Relaxed structures: GaV on amorphous Al2O3

The learned potential PET-MAD made the oxide and the electrode by melting and quenching. DFT then relaxed the atoms toward forces of 0.1 eV/Å.

A periodic stack of oxide and electrode (Al58Ga37O87V37), relaxed in r2SCAN:
219
Lattice="10.5 0 0 0 10.5 0 0 0 27.188" pbc="T T T"
O 7.464 8.338 0.003
Al 9.814 3.265 0.386
O 1.846 5.87 0.499
O 6.827 5.601 0.641
Al 0.196 6.29 0.655
O 1.112 3.144 1.032
O 4.211 1.596 1.161
O 9.018 1.82 1.183
O 4.041 4.498 1.151
O 6.455 3.111 1.334
O 9.77 4.871 1.277
O 2.445 9.488 1.317
O 6.607 0.121 1.404
Al 4.825 10.283 1.446
Al 9.89 0.282 1.551
Al 7.343 1.663 1.749
Al 7.203 8.917 1.717
O 0.216 7.674 1.814
Al 2.759 5.464 1.917
O 5.425 8.517 1.916
Al 4.792 3.076 1.974
O 0.815 0.951 2.26
O 8.88 9.537 2.334
Al 6.913 5.803 2.412
Al 1.77 8.27 2.396
O 7.741 7.367 2.578
O 3.03 7.089 2.668
Al 2.379 0.276 2.841
Al 1.293 2.799 2.768
Al 9.515 4.641 3.034
Al 9.378 7.834 3.098
O 4.145 10.409 3.145
Al 4.675 7.555 3.215
O 7.797 4.517 3.256
O 2.074 4.556 3.285
O 5.428 5.963 3.341
O 7.401 1.772 3.463
O 2.566 1.908 3.61
O 10.283 3.189 3.657
O 5.25 3.329 3.662
O 9.917 6.155 3.669
O 1.541 9.415 3.749
Al 7.055 3.33 4.391
Al 4.799 4.663 4.788
O 9.807 8.264 4.799
O 4.783 8.414 4.768
Al 4.847 10.211 4.786
O 9.64 0.497 4.895
Al 7.88 0.864 4.904
Al 2.258 5.077 5.101
Al 0.314 9.653 5.094
Al 10.044 2.253 5.208
O 6.449 0.048 5.282
O 3.746 6.081 5.289
Al 2.713 2.108 5.373
Al 9.983 6.547 5.411
O 3.368 3.719 5.547
O 8.315 2.545 5.561
O 6.313 4.407 5.671
O 3.568 0.558 5.81
O 1.083 2.244 5.933
O 0.982 5.859 5.88
O 8.555 6.052 6.143
Al 4.508 7.392 6.213
O 1.157 9.635 6.572
Al 7.109 5.534 6.823
Al 2.748 10.016 7.057
O 5.769 6.647 7.173
O 3.736 8.565 7.243
Ga 1.024 7.869 8.626
Ga 5.376 6.611 9.227
Ga 1.406 2.641 9.343
Ga 7.88 5.207 9.273
V 3.702 8.636 9.253
Ga 2.936 0.574 9.405
Ga 0.43 4.952 9.57
Ga 8.922 2.801 9.675
Ga 2.784 6.219 9.702
Ga 5.685 10.238 9.665
Ga 9.399 7.372 9.87
Ga 6.332 2.109 10.044
Ga 10.263 0.663 10.42
Ga 4.385 4.296 10.448
Ga 7.985 9.586 10.763
Ga 1.794 9.134 10.862
Ga 5.786 8.245 11.348
Ga 2.88 2.222 11.508
V 9.248 4.952 11.538
V 6.506 5.454 11.56
V 1.949 4.709 11.732
V 0.747 6.83 11.771
V 3.894 10.244 11.842
V 0.219 2.878 11.947
V 10.085 9.175 12.018
Ga 7.927 2.788 12.056
V 3.504 7.273 12.14
V 8.325 7.054 12.276
V 6.251 0.458 12.414
V 5.325 2.821 12.473
V 1.179 0.672 12.856
Ga 8.922 0.659 13.138
Ga 4.38 5.037 13.353
V 1.954 8.618 13.368
V 6.13 6.991 13.605
V 7.426 4.648 13.685
V 10.072 5.092 13.725
V 4.8 8.929 13.731
V 4.005 1.359 13.764
V 2.114 3.431 13.804
Ga 1.908 6.075 14.007
Ga 10.127 7.733 14.043
V 7.723 9.023 13.991
V 9.85 2.722 14.231
V 7.053 2.065 14.374
V 0.102 10.294 14.903
V 2.846 10.076 14.987
V 3.91 7.204 15.061
Ga 5.836 0.091 15.194
V 4.956 3.095 15.161
V 8.304 6.465 15.227
V 1.901 1.985 15.557
Ga 5.899 5.463 15.576
V 8.318 3.907 15.894
V 0.644 4.426 15.868
V 3.232 4.755 15.878
V 1.409 7.91 15.94
V 8.338 0.533 15.974
V 6.456 8.101 16.093
Ga 9.194 8.654 16.422
V 4.209 9.069 16.653
Ga 10.175 2.068 16.776
Ga 3.896 1.1 16.962
V 1.226 10.004 17.038
Ga 6.684 2.106 17.131
Ga 5.13 4.071 17.65
Ga 9.738 5.819 17.609
Ga 4.634 6.717 17.631
Ga 6.409 10.134 17.696
Ga 7.213 5.844 17.798
Ga 1.921 6.005 17.786
Ga 2.2 3.202 17.852
Ga 0.119 8.077 18.54
Ga 2.705 8.477 18.581
O 2.232 3.57 19.84
Al 2.433 5.36 20.21
O 3.42 8.459 20.397
O 6.942 4.875 20.527
O 6.577 9.935 20.634
Al 8.487 4.158 20.778
O 9.189 8.068 20.823
O 8.028 2.372 20.851
O 10.228 3.443 20.974
O 6.012 7.522 20.968
Al 4.997 9.034 20.965
O 1.368 6.648 21.114
Al 7.561 8.466 21.145
Al 1.479 2.768 21.235
O 3.902 5.435 21.238
Al 5.666 5.774 21.239
O 0.536 1.116 21.288
Al 6.974 1.044 21.389
Al 10.178 6.965 21.713
Al 9.489 1.814 21.759
Al 2.558 7.846 21.818
O 9.281 5.444 21.896
O 5.615 1.62 22.189
O 8.445 0.412 22.334
O 2.633 1.701 22.298
O 1.672 4.26 22.501
O 1.538 9.096 22.505
O 4.414 9.598 22.48
Al 1.485 0.364 22.559
Al 10.399 4.326 22.788
O 7.508 8.425 22.942
Al 4.19 1.975 23.047
O 6.027 5.749 23.064
Al 3.148 5.098 23.183
O 3.154 6.961 23.203
O 9.876 2.688 23.272
O 4.359 3.712 23.398
O 10.43 7.249 23.534
Al 6.486 7.287 23.803
Al 8.227 9.887 23.754
Al 5.934 4.232 24.034
O 7.304 3.117 24.105
Al 0.766 8.777 24.144
Al 5.022 9.91 24.066
O 0.694 0.132 24.153
O 6.681 10.434 24.425
O 9.792 4.825 24.454
O 4.241 0.969 24.558
O 5.144 8.174 24.561
Al 9.122 3.153 24.841
Al 9.353 6.468 24.808
O 9.358 9.043 24.838
Al 7.068 1.555 24.977
O 3.08 5.449 25.005
Al 3.568 7.222 25.018
O 8.787 1.215 25.129
O 7.531 6.702 25.124
O 2.205 8.528 25.418
Al 10.471 0.755 25.676
O 5.646 4.557 25.755
O 0.156 2.613 25.999
O 3.361 3.032 26.242
O 6.109 2.057 26.3
Al 4.425 1.513 26.395
O 9.902 7.047 26.438
O 1.744 0.749 26.458
O 8.437 3.661 26.476
Al 3.954 4.868 26.456
O 4.594 6.736 26.538
Al 9.082 8.66 26.545
Al 6.405 6.886 26.672
Al 2.603 9.736 26.745
Al 1.804 2.488 26.753
O 4.317 10.184 26.817
Al 6.768 3.89 26.972
O 9.99 10.091 27.081

A periodic stack of oxide and electrode (Al58Ga37O87V37), relaxed in r2SCAN:
219
Lattice="10.5 0 0 0 10.5 0 0 0 28.0855" pbc="T T T"
O 9.726 0.483 0.003
Al 9.222 9.285 0.149
Al 1.056 0.969 0.188
O 6.675 4.019 0.366
Al 3.262 6.545 0.401
O 4 4.835 0.454
O 9.464 4.989 0.476
O 6.743 6.501 0.607
O 4.528 1.907 0.659
Al 6.255 2.347 0.723
Al 4.127 0.129 0.871
Al 3.373 3.227 0.969
O 2.352 10.416 0.998
O 1.587 6.558 1.106
Al 7.815 5.213 1.216
Al 1.633 8.578 1.194
Al 6.193 8.167 1.275
O 10.356 8.821 1.526
Al 0.118 5.784 1.606
O 4.495 7.331 1.6
O 5.511 9.98 1.796
O 0.37 1.667 1.857
O 6.721 1.955 2.352
O 9.324 6.697 2.423
O 8.603 10.3 2.622
O 2.93 3.038 2.678
O 7.161 8.185 2.739
Al 6.85 0.201 2.83
Al 1.142 2.913 2.834
O 0.761 4.633 2.75
O 2.432 8.388 2.795
O 7.867 4.65 2.865
Al 9.025 8.526 2.886
Al 9.849 0.982 3.348
Al 3.794 7.224 3.267
Al 7.194 3.218 3.691
O 3.212 5.615 3.736
Al 8.578 6.018 3.958
O 8.498 1.987 4.111
O 5.429 3.542 4.206
Al 3.622 3.829 4.225
Al 1.567 8.923 4.207
O 0.549 2.099 4.254
Al 1.345 5.512 4.347
O 0.185 10.016 4.304
O 6.459 10.101 4.42
Al 6.643 8.187 4.532
O 4.761 7.943 4.615
O 8.829 7.93 4.578
O 6.926 6.369 4.735
O 10.029 5.429 4.831
O 1.413 7.285 4.915
O 2.766 9.807 5.121
O 1.997 4.029 5.182
O 7.659 3.867 5.462
O 3.889 2.316 5.683
Al 0.971 2.708 5.839
Al 8.49 2.264 5.928
Al 5.532 3.029 6.003
Al 3.918 8.709 6.016
Al 3.243 0.748 6.071
Al 6.923 5.346 6.176
Al 0.095 10.394 6.16
Al 6.452 10.444 6.155
O 9.123 0.692 6.407
O 6.695 1.696 6.362
Al 8.737 7.956 6.382
O 7.133 8.76 6.383
O 1.502 1.098 6.526
O 9.972 3.306 6.588
Al 9.852 5.1 6.577
O 4.695 10.231 6.606
Al 1.302 7.409 6.768
O 10.406 8.674 6.774
O 5.562 4.548 6.872
O 8.414 6.188 6.869
O 2.883 7.952 7.134
O 0.677 5.913 7.3
Ga 1.18 0.961 9.834
Ga 7.54 2.721 9.833
Ga 5.737 4.845 9.853
Ga 9.407 6.428 10.018
Ga 7.691 8.213 9.999
Ga 5.237 1.984 10.125
Ga 10.122 9.451 10.103
Ga 9.73 3.775 10.158
Ga 1.272 5.284 10.24
Ga 5.37 7.41 10.302
Ga 2.985 7.15 10.503
Ga 4.611 9.9 10.648
Ga 7.46 0.188 10.717
Ga 3.67 3.952 10.99
Ga 9.611 1.399 11.316
V 3.15 1.407 11.384
V 1.301 3.031 11.509
Ga 2.063 9.543 11.49
Ga 7.639 4.839 11.601
V 0.735 7.394 11.668
Ga 8.522 7.33 12.39
V 6.442 8.876 12.41
V 5.051 5.775 12.469
V 5.74 0.864 12.745
V 5.873 3.233 12.746
V 10.266 5.382 12.661
V 2.28 5.46 12.742
V 4.043 8.26 12.818
Ga 10.013 9.341 12.972
V 0.966 1.042 13.081
V 8.98 3.115 13.122
V 3.334 2.8 13.371
V 3.343 0.035 13.643
V 8.254 0.624 13.589
V 1.745 8.133 13.776
Ga 0.932 3.429 14.023
V 7.611 5.486 14.054
Ga 5.806 7.374 14.527
V 7.98 8.773 14.64
V 5.794 10.066 14.611
V 5.333 4.71 14.676
V 9.873 7.338 14.66
V 7.165 2.463 14.849
Ga 3.481 6.523 14.759
Ga 1.129 5.675 15.018
V 9.855 1.763 15.136
V 2.047 1.499 15.336
V 4.706 1.987 15.283
V 9.273 4.457 15.318
V 0.67 9.85 15.278
V 3.074 3.953 15.568
V 3.641 9.022 15.557
V 7.758 6.619 16.172
V 7.871 0.26 16.254
V 6.584 4.415 16.641
V 1.752 7.817 16.587
V 0.522 3.582 16.754
Ga 6.217 8.579 16.834
V 4.732 6.275 16.931
Ga 9.466 8.786 16.943
V 0.174 0.864 17.126
V 10.401 6.307 17.06
Ga 4.935 0.15 17.218
Ga 8.643 2.499 17.247
Ga 2.352 10.162 17.524
Ga 6.226 2.091 17.713
Ga 2.256 5.416 17.685
Ga 2.549 2.279 17.767
Ga 4.428 3.909 17.963
Ga 8.812 4.765 18.031
Ga 6.453 6.451 18.644
Ga 3.815 7.967 18.614
Ga 8.757 7.181 18.897
Ga 0.944 7.604 19.023
O 4.08 8.65 20.369
O 2.398 0.436 20.712
Al 0.979 1.218 21.274
O 0.76 2.897 21.339
Al 1.107 7.252 21.446
O 7.02 7.921 21.478
Al 5.318 8.073 21.499
O 10.314 0.044 21.695
O 1.979 5.734 21.713
Al 3.164 9.779 21.719
O 6.588 3.653 21.846
O 4.922 6.29 21.804
O 10.025 7.64 22.264
Al 1.241 4.142 22.391
Al 6.211 5.208 22.426
O 2.166 8.357 22.416
Al 3.524 5.506 22.638
Al 8.235 7.532 22.6
O 4.792 9.425 22.614
Al 10.128 9.376 22.889
O 2.914 3.847 22.999
Al 6.642 2.57 23.186
O 7.796 1.24 23.261
O 2.837 0.348 23.429
O 7.512 6.071 23.393
O 0.311 4.957 23.601
O 8.476 8.993 23.617
O 5.13 4.648 23.785
O 5.118 1.814 23.899
O 3.496 6.519 24.147
Al 2.496 7.993 24.116
Al 4.487 10.455 24.061
O 0.172 1.891 24.158
Al 3.871 3.066 24.263
O 0.622 9.691 24.305
Al 7.602 10.334 24.267
O 7.756 3.428 24.418
Al 9.021 2.115 24.49
Al 1.498 0.84 24.646
Al 7.685 5.122 24.914
Al 0.378 5.832 25.037
O 3.558 9.043 25.09
O 2.6 2.16 25.232
O 1.183 7.413 25.195
O 6.09 10.062 25.172
Al 4.605 5.611 25.255
O 8.533 0.597 25.56
O 9.187 5.589 25.732
O 3.75 4.179 25.835
Al 0.579 9.051 25.945
O 6.283 5.417 26.005
Al 2.232 3.43 26.366
O 0.993 4.708 26.383
O 1.289 0.149 26.523
O 9.311 2.875 26.546
Al 3.844 8.504 26.696
Al 9.821 4.454 26.936
O 4.4 6.753 26.906
O 9.876 8.41 26.942
Al 6.418 10.175 26.953
Al 8.679 1.394 27.087
O 4.759 9.793 27.471
O 6.967 1.278 27.594
Al 5.681 5.416 27.718
O 2.563 8.172 27.8
O 2.011 2.674 28
O 7.377 9.116 28.077

A periodic stack of oxide and electrode (Al58Ga37O87V37), relaxed in r2SCAN:
219
Lattice="10.5 0 0 0 10.5 0 0 0 27.7875" pbc="T T T"
O 4.154 4.968 0.137
O 4.777 2.029 0.159
O 10.306 7.095 0.163
O 5.89 9.966 0.279
O 6.968 3.74 0.382
Al 5.865 8.257 0.402
O 0.676 1.335 0.688
Al 5.289 3.695 0.662
Al 0.859 3.091 0.794
O 7.569 7.753 0.788
Al 2.64 4.995 1.097
Al 5.828 0.902 1.162
O 0.658 9.282 1.178
O 4.558 7.79 1.412
Al 8.101 3.114 1.502
O 9.855 3.613 1.58
O 7.535 1.379 1.746
O 2.405 3.333 1.749
O 1.758 6.272 1.93
Al 0.429 7.582 1.9
Al 0.916 0.245 2.13
O 5.041 3.679 2.469
O 9.36 6.628 2.521
Al 7.762 7.383 2.54
O 4.878 1.042 2.672
O 2.462 0.626 2.839
Al 3.535 2.411 2.82
Al 9.593 4.889 2.935
O 6.308 6.399 2.901
Al 8.204 0.271 2.992
O 7.936 4.161 2.957
Al 4.718 7.261 3.029
O 9.989 0.362 3.139
O 7.658 9.058 3.225
Al 6.281 4.669 3.38
Al 3.91 10.355 3.571
O 3.714 5.972 3.706
O 0.966 7.851 3.697
Al 1.872 6.226 3.785
O 0.484 5.013 3.992
O 4.478 8.739 4.023
O 2.977 2.826 4.469
O 8.016 0.922 4.598
Al 9.964 0.477 4.976
O 6.399 4.6 5.108
O 7.723 7.081 5.109
Al 7.715 8.776 5.08
O 3.952 0.464 5.214
O 0.03 2.093 5.308
Al 0.313 8.41 5.319
O 9.305 9.374 5.404
O 1.086 10.056 5.506
Al 3.84 5.702 5.62
O 2.126 5.976 5.558
Al 1.602 2.793 5.681
O 9.121 4.682 5.845
Al 4.038 2.209 5.87
Al 0.366 5.472 5.866
Al 4.831 8.676 5.9
O 6.427 9.685 5.933
Al 7.645 5.62 6.015
O 4.942 6.954 6.048
Al 7.121 0.97 6.133
Al 2.565 0.009 6.324
O 5.766 2.111 6.337
O 10.445 7.083 6.32
O 4.167 4.082 6.368
Al 9.62 3.121 6.56
Al 5.885 3.872 6.675
O 0.806 3.957 6.703
O 2.536 1.729 6.772
O 3.368 9.059 6.849
O 8.435 1.855 6.967
O 7.016 4.861 7.544
Ga 2.694 8.212 8.562
Ga 6.599 9.2 9.033
Ga 9.193 1.999 9.117
Ga 0.742 6.79 9.187
Ga 10.403 4.162 9.512
Ga 7.766 4.406 9.45
Ga 8.943 8.293 9.564
Ga 2.989 4.313 9.724
Ga 0.227 10.366 9.86
Ga 4.625 8.339 10.139
Ga 2.81 10.28 10.14
Ga 6.823 6.68 10.195
V 8.142 0.058 10.422
Ga 4.864 2.813 10.359
V 1.517 2.484 10.787
V 9.408 6.175 10.834
V 5.633 0.246 11.007
V 7.36 2.327 10.951
Ga 4.3 6.001 11.05
V 1.293 5.097 11.499
Ga 1.148 7.893 11.609
V 6.585 4.599 11.819
Ga 9.636 1.45 11.903
V 6.801 8.718 11.921
V 9.394 9.139 12.175
Ga 3.402 1.185 12.254
V 9.813 4.106 12.253
V 1.159 10.363 12.331
V 3.616 8.864 12.548
V 3.591 3.968 12.635
V 5.689 2.168 12.778
Ga 7.903 6.673 12.879
V 1.255 2.385 12.975
V 7.535 0.189 13.109
Ga 2.692 6.534 13.265
V 5.3 6.471 13.445
Ga 8.023 2.901 13.535
Ga 10.301 6.305 13.577
V 5.125 10.456 13.777
V 1.554 4.439 14.177
Ga 5.769 4.11 14.336
V 1.135 8.655 14.256
V 9.828 0.497 14.36
V 2.452 0.06 14.546
V 9.014 8.564 14.503
V 3.704 2.365 14.598
V 6.366 8.242 14.595
V 7.977 5.404 15.05
V 3.763 8.064 15.019
V 9.842 3.906 15.125
V 6.558 1.744 15.303
V 3.657 5.081 15.251
Ga 1.176 2.195 15.427
V 1.383 6.564 15.738
V 7.455 10.05 15.847
V 5.789 6.098 16.065
V 4.855 0.158 16.193
V 0.452 10.214 16.228
Ga 9.01 1.563 16.626
V 2.553 9.07 16.722
V 2.16 4.272 16.83
Ga 7.82 7.447 16.787
Ga 4.593 2.794 16.912
Ga 9.94 5.535 17.074
Ga 10.202 8.067 17.109
Ga 2.641 1.083 17.174
Ga 7.168 4.191 17.23
Ga 5.425 8.358 17.151
Ga 3.374 6.69 17.313
Ga 0.557 2.211 17.935
Ga 6.781 1.616 17.957
Ga 4.617 4.824 18.167
Ga 9.253 3.65 18.684
Ga 5.174 10.387 18.657
O 3.244 7.4 20.534
O 5.155 9.978 20.6
O 9.03 2.706 20.856
O 1.708 4.663 20.876
Al 2.075 6.296 21.099
O 0.432 7.186 21.196
Al 3.999 8.754 21.267
O 6.085 2.495 21.376
Al 7.647 3.478 21.398
Al 6.182 0.645 21.507
O 0.955 1.842 21.481
O 7.802 5.327 21.459
O 2.474 9.752 21.462
O 10.188 10.094 21.636
Al 9.194 6.545 21.727
Al 0.923 8.859 21.705
Al 9.735 1.404 21.777
O 3.318 2.335 21.85
O 7.877 0.472 21.924
Al 1.765 3.341 21.888
O 8.265 7.942 22.021
Al 2.284 0.863 22.105
Al 4.752 3.241 22.268
O 4.938 5.019 22.382
Al 8.692 9.516 22.452
Al 6.658 5.312 22.853
O 4.584 8.202 22.872
O 2.456 6.309 22.951
O 5.41 0.341 23.12
O 7.389 3.692 23.254
O 9.825 5.984 23.314
O 9.829 2.069 23.546
Al 4.207 6.461 23.486
O 0.885 8.473 23.462
Al 0.943 6.739 23.737
O 1.685 0.555 23.757
O 1.799 3.435 23.753
O 4.749 2.934 24.071
O 6.136 6.399 24.086
O 9.195 9.804 24.148
Al 4.929 9.416 24.285
Al 8.453 2.792 24.4
Al 5.669 1.473 24.469
Al 0.928 2 24.554
Al 0.469 9.863 24.572
Al 3.258 3.665 24.822
O 7.391 1.414 25.018
Al 9.405 5.621 25.035
O 6.645 9.082 24.956
O 3.804 5.375 25.087
O 3.844 8.367 25.254
O 9.075 4.006 25.448
O 0.59 6.139 25.382
Al 6.753 7.366 25.374
Al 8.025 10.199 25.415
O 4.688 0.46 25.482
O 0.264 0.894 25.791
O 8.398 6.905 25.857
O 2.701 2.481 25.99
O 0.961 8.994 26.068
Al 2.665 8.74 26.456
Al 4.137 6.245 26.618
Al 3.681 1.188 26.726
O 5.671 7.125 26.762
O 8.828 9.593 26.854
Al 1.024 6.238 27.049
O 2.612 7.044 27.124
Al 8.864 7.917 27.341
O 2.66 10.347 27.261
Al 0.727 10.423 27.257
O 1.332 4.601 27.673

A periodic stack of oxide and electrode (Al58Ga37O87V37), relaxed in r2SCAN:
219
Lattice="10.5 0 0 0 10.5 0 0 0 28.1734" pbc="T T T"
Al 3.596 1.112 0.137
O 4.541 2.612 0.221
Al 9.201 5.214 0.308
O 5.566 7.432 0.28
O 7.188 1.458 0.417
Al 2.008 5.409 0.422
O 4.947 10.311 0.407
O 8.765 3.487 0.567
Al 4.304 8.679 0.567
Al 6.674 10.321 0.726
Al 9.575 9.412 0.81
Al 6.168 2.989 0.938
O 0.327 5.087 0.912
O 8.107 6.362 0.867
O 9.684 0.646 1.144
O 2.281 7.013 1.175
O 1.018 9.338 1.229
O 5.61 4.771 1.448
Al 6.494 6.314 1.399
Al 1.071 0.862 1.487
Al 8.591 1.998 1.502
O 2.878 1.202 1.905
O 2.468 4.487 1.998
O 3.927 8.772 2.281
O 0.309 2.48 2.358
O 6.654 9.622 2.407
O 7.172 2.545 2.546
Al 0.731 4.212 2.452
Al 4.17 4.609 2.506
O 9.378 8.67 2.456
Al 2.946 7.392 2.793
O 6.666 6.994 3.012
Al 0.564 9.049 2.955
Al 7.772 8.421 3.2
O 0.882 0.197 3.323
Al 3.537 1.892 3.393
O 4.667 3.22 3.378
O 4.103 6.171 3.376
Al 5.101 9.629 3.417
O 4.877 0.812 3.833
O 1.58 7.893 3.799
O 10.424 4.67 3.871
Al 0.671 1.785 3.981
Al 6.353 1.96 4.065
O 2.195 2.589 4.435
Al 5.477 6.915 4.351
O 7.485 0.78 4.722
O 4.963 8.494 4.679
O 7.978 8.384 4.868
O 10.126 1.564 5.288
O 6.406 3.053 5.492
Al 10.307 5.17 5.535
O 1.839 5.703 5.468
Al 1.398 7.393 5.573
Al 2.238 4.003 5.746
O 5.904 5.872 5.692
O 10.176 6.965 5.83
Al 8.715 0.639 5.863
O 8.623 4.826 6.192
Al 8.917 8.139 6.246
Al 5.326 4.239 6.287
O 0.623 3.788 6.513
O 3.734 3.827 6.484
O 1.639 8.767 6.557
Al 7.713 3.349 6.666
O 9.492 9.747 6.72
Al 0.014 2.211 6.934
Al 7.298 5.87 6.857
O 8.69 2.009 7.176
O 7.866 7.391 7.483
Al 0.708 9.847 7.543
O 6.579 4.4 7.601
O 0.984 1.038 7.655
Ga 1.59 7.773 9.321
Ga 7.752 7.972 9.394
Ga 8.328 0.399 9.963
Ga 5.752 6.152 10.207
Ga 10.12 6.548 10.159
Ga 0.395 9.803 10.383
Ga 3.82 7.521 10.495
Ga 10.315 1.833 10.75
Ga 3.785 10.276 10.786
Ga 9.048 4.183 11.092
Ga 6.357 3.831 11.156
Ga 4.01 2.179 11.309
Ga 1.696 3.502 11.353
V 8.025 6.553 11.414
Ga 6.09 0.426 11.492
Ga 1.726 6.341 11.706
V 8.147 9.148 11.709
V 3.848 4.6 12.037
V 8.024 1.993 12.088
V 1.623 0.711 12.272
V 2.553 8.856 12.35
V 10.375 8.307 12.463
Ga 6.017 5.956 12.785
V 5.514 8.648 12.839
V 10.34 2.972 13.113
V 3.741 6.765 13.232
Ga 9.6 0.213 13.322
Ga 9.974 5.845 13.332
V 5.931 2.444 13.429
V 4.12 0.352 13.535
V 7.927 7.599 13.479
V 7.841 4.402 13.552
V 2.845 2.411 13.703
V 1.866 4.681 13.757
V 6.83 0.043 13.944
V 1.518 7.41 14.158
V 1.306 9.87 14.383
V 4.546 4.494 14.465
Ga 8.464 2.169 14.646
V 4.061 8.716 14.862
V 9.868 8.4 15.013
V 0.544 1.825 15.274
V 5.76 6.445 15.257
V 10.09 4.06 15.446
V 4.782 2.206 15.456
Ga 8.396 6.149 15.6
Ga 3.2 6.253 15.678
Ga 7.019 8.675 15.687
V 6.915 4.083 15.784
Ga 2.849 0.551 15.877
Ga 2.511 3.588 16.037
V 9.026 10.396 15.975
Ga 6.924 1.381 16.34
Ga 0.507 6.364 16.421
V 2.167 8.449 16.743
V 5.035 10.248 16.945
V 0.586 10.081 17.137
V 4.776 4.749 17.171
V 9.16 2.398 17.322
Ga 4.613 7.695 17.501
V 9.131 7.967 17.547
V 0.538 4.134 17.775
Ga 6.817 6.341 17.804
Ga 4.602 2.092 18.082
V 9.105 5.19 18.074
Ga 6.86 3.472 18.267
Ga 2.619 6.128 18.271
Ga 1.022 1.774 18.378
Ga 6.908 8.985 18.355
Ga 2.869 10.413 18.408
V 0.569 7.834 18.675
Ga 9.169 10.332 18.703
Ga 6.932 0.977 18.863
Ga 2.861 3.681 18.947
O 8.654 5.192 19.937
Al 9.806 3.902 20.484
Al 9.576 6.598 20.554
O 0.439 7.818 20.655
O 3.302 3.487 21.007
O 0.186 2.432 21.131
O 0.19 5.244 21.361
Al 1.949 2.411 21.636
O 6.131 5.464 21.638
O 8.331 7.462 21.575
O 8.565 0.208 21.661
O 2.183 0.716 21.744
O 8.401 3.285 21.762
Al 4.561 4.514 21.826
Al 9.282 1.726 22
Al 1.067 8.219 22.215
Al 8.615 9.115 22.277
Al 1.589 5.2 22.436
O 3.354 5.726 22.377
Al 7.159 4.271 22.512
O 2.701 8.753 22.544
Al 6.868 6.908 22.6
O 5.615 3.428 22.946
Al 3.132 0.056 22.993
O 10.268 9.078 23.048
O 1.666 3.524 23.068
O 1.272 6.749 23.315
Al 3.474 7.291 23.32
O 5.26 7.464 23.256
O 7.331 8.736 23.439
O 3.556 1.746 23.691
O 7.679 5.609 23.705
O 9.567 1.743 23.759
O 4.317 9.877 24.12
Al 5.202 2.215 24.25
Al 5.775 8.908 24.201
O 6.661 1.306 24.61
Al 2.709 3.236 24.575
O 10.179 4.804 24.686
Al 10.293 3.019 24.823
Al 10.433 9.116 24.791
Al 8.34 1.059 24.938
O 2.371 5.018 24.993
Al 0.901 6.124 25.07
O 3.191 7.557 25.088
Al 8.715 5.964 25.189
O 10.008 7.37 25.195
O 1.399 9.909 25.35
O 1.346 2.39 25.445
O 4.334 3.228 25.467
O 8.973 9.927 25.49
Al 3.647 9.288 25.822
O 8.978 2.378 25.99
O 5.45 8.702 25.96
O 7.634 7.224 26.105
Al 3.249 6.051 26.161
Al 1.806 0.885 26.271
O 5.035 5.792 26.253
O 3.523 0.524 26.482
O 8.828 5.016 26.744
Al 5.971 7.178 26.689
Al 8.646 8.553 26.675
O 1.514 6.52 26.917
Al 4.748 3.97 27.033
Al 8.129 3.413 27.074
O 6.475 3.702 27.376
O 3.064 8.654 27.488
O 3.252 4.82 27.554
O 10.19 8.438 27.593
O 1.659 1.165 27.988
Al 1.445 8.067 28.036
O 7.927 9.334 28.125
